Relaxed crystal structures

KGaH3 (P21/c), relaxed in r2SCAN:
{"group": "P2_1/n", "cell": {"a": 11.201, "b": 6.68, "c": 4.939, "beta": 113.69}, "sites": [["K", "4e", 0.3416, 0.3776, 1.0997], ["Ga", "4e", 0.0608, 0.3687, 0.4382], ["H", "4e", 0.1839, 0.4449, 0.3804], ["H", "4e", 0.9769, 0.2244, 0.1696], ["H", "4e", 0.1214, 0.2068, 0.7023]]}

NaGaH3 (P21/c), relaxed in r2SCAN:
{"group": "P2_1/n", "cell": {"a": 10.305, "b": 5.965, "c": 4.665, "beta": 111.99}, "sites": [["Na", "4e", 0.3463, 0.3738, 0.1381], ["Ga", "4e", 0.0722, 0.3708, 0.4195], ["H", "4e", 0.1594, 0.4905, 0.2419], ["H", "4e", 0.9863, 0.1708, 0.195], ["H", "4e", 0.187, 0.2276, 0.6883]]}

MgGaBr3 (Pnma), relaxed in r2SCAN:
{"group": "Pnma", "cell": {"a": 9.693, "b": 3.911, "c": 15.173}, "sites": [["Mg", "4c", 0.1581, 0.25, 0.0523], ["Ga", "4c", 0.5221, 0.25, 0.8312], ["Br", "4c", 0.2729, 0.25, 0.2095], ["Br", "4c", 0.1757, 0.25, 0.4974], ["Br", "4c", 0.0201, 0.25, 0.8976]]}

MgGaI3 (Pnma), relaxed in r2SCAN:
{"group": "Pnma", "cell": {"a": 10.59, "b": 4.25, "c": 16.16}, "sites": [["Mg", "4c", 0.1583, 0.25, 0.0509], ["Ga", "4c", 0.5314, 0.25, 0.8364], ["I", "4c", 0.2751, 0.25, 0.2114], ["I", "4c", 0.1738, 0.25, 0.4918], ["I", "4c", 0.0181, 0.25, 0.8938]]}

CaGaI3 (Pnma), relaxed in r2SCAN:
{"group": "Pnma", "cell": {"a": 11.202, "b": 4.512, "c": 16.359}, "sites": [["Ca", "4c", 0.1653, 0.25, 0.0463], ["Ga", "4c", 0.5304, 0.25, 0.8436], ["I", "4c", 0.2998, 0.25, 0.2103], ["I", "4c", 0.1635, 0.25, 0.4841], ["I", "4c", 0.0065, 0.25, 0.8873]]}

ZnGaBr3 (P21/c), relaxed in r2SCAN:
{"group": "P2_1/c", "cell": {"a": 7.909, "b": 11.337, "c": 7.555, "beta": 106.2}, "sites": [["Zn", "4e", 0.167, 0.2875, 0.4983], ["Ga", "4e", 0.6118, 0.4168, 0.7764], ["Br", "4e", -0.0244, 0.2751, 0.1849], ["Br", "4e", 0.2707, 0.4858, 0.5666], ["Br", "4e", 0.4246, 0.1651, 0.572]]}

RbGaF3 (P4/nmm), relaxed in r2SCAN:
{"group": "P4/nmm", "origin": 2, "cell": {"a": 6.168, "c": 8.827}, "sites": [["Rb", "2a", 0.75, 0.25, 0], ["Rb", "2b", 0.75, 0.25, 0.5], ["Ga", "2c", 0.25, 0.25, 0.2289], ["Ga", "2c", 0.25, 0.25, 0.7581], ["F", "2c", 0.25, 0.25, 0.0071], ["F", "2c", 0.25, 0.25, 0.4409], ["F", "8j", 0.0326, 0.0326, 0.2241]]}

BeGaBr3 (P21/c), relaxed in r2SCAN:
{"group": "P2_1/c", "cell": {"a": 7.657, "b": 11.443, "c": 7.04, "beta": 107.14}, "sites": [["Be", "4e", 0.1919, 0.2846, 0.5227], ["Ga", "4e", 0.6376, 0.429, 0.7948], ["Br", "4e", 1.0126, 0.2606, 0.2119], ["Br", "4e", 0.2694, 0.4679, 0.5688], ["Br", "4e", 0.4334, 0.1763, 0.5997]]}

GaSiS3 (P1), relaxed in r2SCANh:
{"group": "P1", "cell": {"a": 6.33, "b": 6.112, "c": 6.23, "alpha": 100.34, "beta": 101.7, "gamma": 97.62}, "sites": [["Ga", "1a", 0.56, 0.46, 0.62], ["Ga", "1a", 0.0444, -0.0449, 0.7801], ["Si", "1a", 0.616, 0.1064, 0.0435], ["Si", "1a", -0.108, 0.6834, 0.1981], ["S", "1a", 0.3159, 0.2225, 1.0165], ["S", "1a", 0.8445, 0.3635, 0.3036], ["S", "1a", 0.1468, 0.8912, 0.4493], ["S", "1a", 0.7068, 0.0649, 0.7328], ["S", "1a", 0.5837, 0.7979, 0.1611], ["S", "1a", -0.0107, 0.6185, 0.8899]]}

InGaBr3 (Pc), relaxed in r2SCANh:
{"group": "Pn", "cell": {"a": 10.595, "b": 9.121, "c": 7.45, "beta": 95.96}, "sites": [["Ga", "2a", 0.069, 0.1528, 0.438], ["In", "2a", 0.9475, 0.349, 0.5983], ["In", "2a", 0.2677, 0.1259, 0.9806], ["Ga", "2a", 0.7842, 0.3507, 0.038], ["Br", "2a", 0.2777, 0.2195, 0.3829], ["Br", "2a", 0.9568, 0.0878, 0.153], ["Br", "2a", 0.0727, 0.9284, 0.6053], ["Br", "2a", 0.7333, 0.2353, 0.6742], ["Br", "2a", 0.0208, 0.4561, 0.9103], ["Br", "2a", 0.9011, 0.575, 0.3935]]}

CsGaH3 (P-1), relaxed in r2SCAN:
{"group": "P-1", "cell": {"a": 5.19, "b": 6.035, "c": 8.135, "alpha": 70.01, "beta": 58.54, "gamma": 90.6}, "sites": [["Cs", "2i", 0.0102, 0.1561, 0.2023], ["Ga", "2i", 0.255, 0.5936, 0.3343], ["H", "2i", 0.2349, 0.6948, 0.1298], ["H", "2i", 0.4857, 0.4161, 0.2803], ["H", "2i", 0.4435, 0.8303, 0.3079]]}

CsGaH3 (C2/m), relaxed in r2SCAN:
{"group": "C2/m", "cell": {"a": 11.63, "b": 5.784, "c": 7.181, "beta": 111.92}, "sites": [["Cs", "4i", 0.1777, 0, 0.203], ["Ga", "4i", 0.4942, 0, 0.6674], ["H", "4i", 0.3544, 0, 0.6638], ["H", "8j", 0.0603, 0.2803, 0.8034]]}

RbGaH3 (P21/c), relaxed in r2SCAN:
{"group": "P2_1/n", "cell": {"a": 11.658, "b": 6.882, "c": 5.119, "beta": 114.53}, "sites": [["Rb", "4e", 0.3356, 0.3848, 0.1002], ["Ga", "4e", 0.0566, 0.3672, 0.4474], ["H", "4e", 0.1833, 0.4293, 0.4168], ["H", "4e", 0.9761, 0.2352, 0.1748], ["H", "4e", 0.1057, 0.2064, 0.7015]]}

RbGaH3 (P21/c), relaxed in r2SCANh:
{"group": "P2_1/n", "cell": {"a": 11.66, "b": 6.881, "c": 5.12, "beta": 114.54}, "sites": [["Rb", "4e", 0.3354, 0.3849, 0.1], ["Ga", "4e", 0.0565, 0.3671, 0.4473], ["H", "4e", 0.1832, 0.4291, 0.4171], ["H", "4e", 0.976, 0.2354, 0.1744], ["H", "4e", 0.1055, 0.2062, 0.7012]]}

RbGaH3 (P-1), relaxed in r2SCAN:
{"group": "P-1", "cell": {"a": 4.904, "b": 5.793, "c": 7.984, "alpha": 74.55, "beta": 57.48, "gamma": 91.3}, "sites": [["Rb", "2i", 0.0179, 0.1794, 0.1952], ["Ga", "2i", 0.2559, 0.6213, 0.3352], ["H", "2i", 0.218, 0.7184, 0.1396], ["H", "2i", 0.5531, 0.48, 0.2425], ["H", "2i", 0.4013, 0.87, 0.3401]]}

RbGaH3 (P-62m), relaxed in r2SCAN:
{"group": "P-62m", "cell": {"a": 9.7, "c": 7.283}, "sites": [["Rb", "3f", 0.2801, 0, 0], ["Rb", "3g", 0.6113, 0, 0.5], ["Ga", "2e", 0, 0, 0.3332], ["Ga", "4h", "1/3", "2/3", 0.1706], ["H", "6i", 0.8494, 0, 0.2393], ["H", "12l", 0.1958, 0.5069, 0.2654]]}
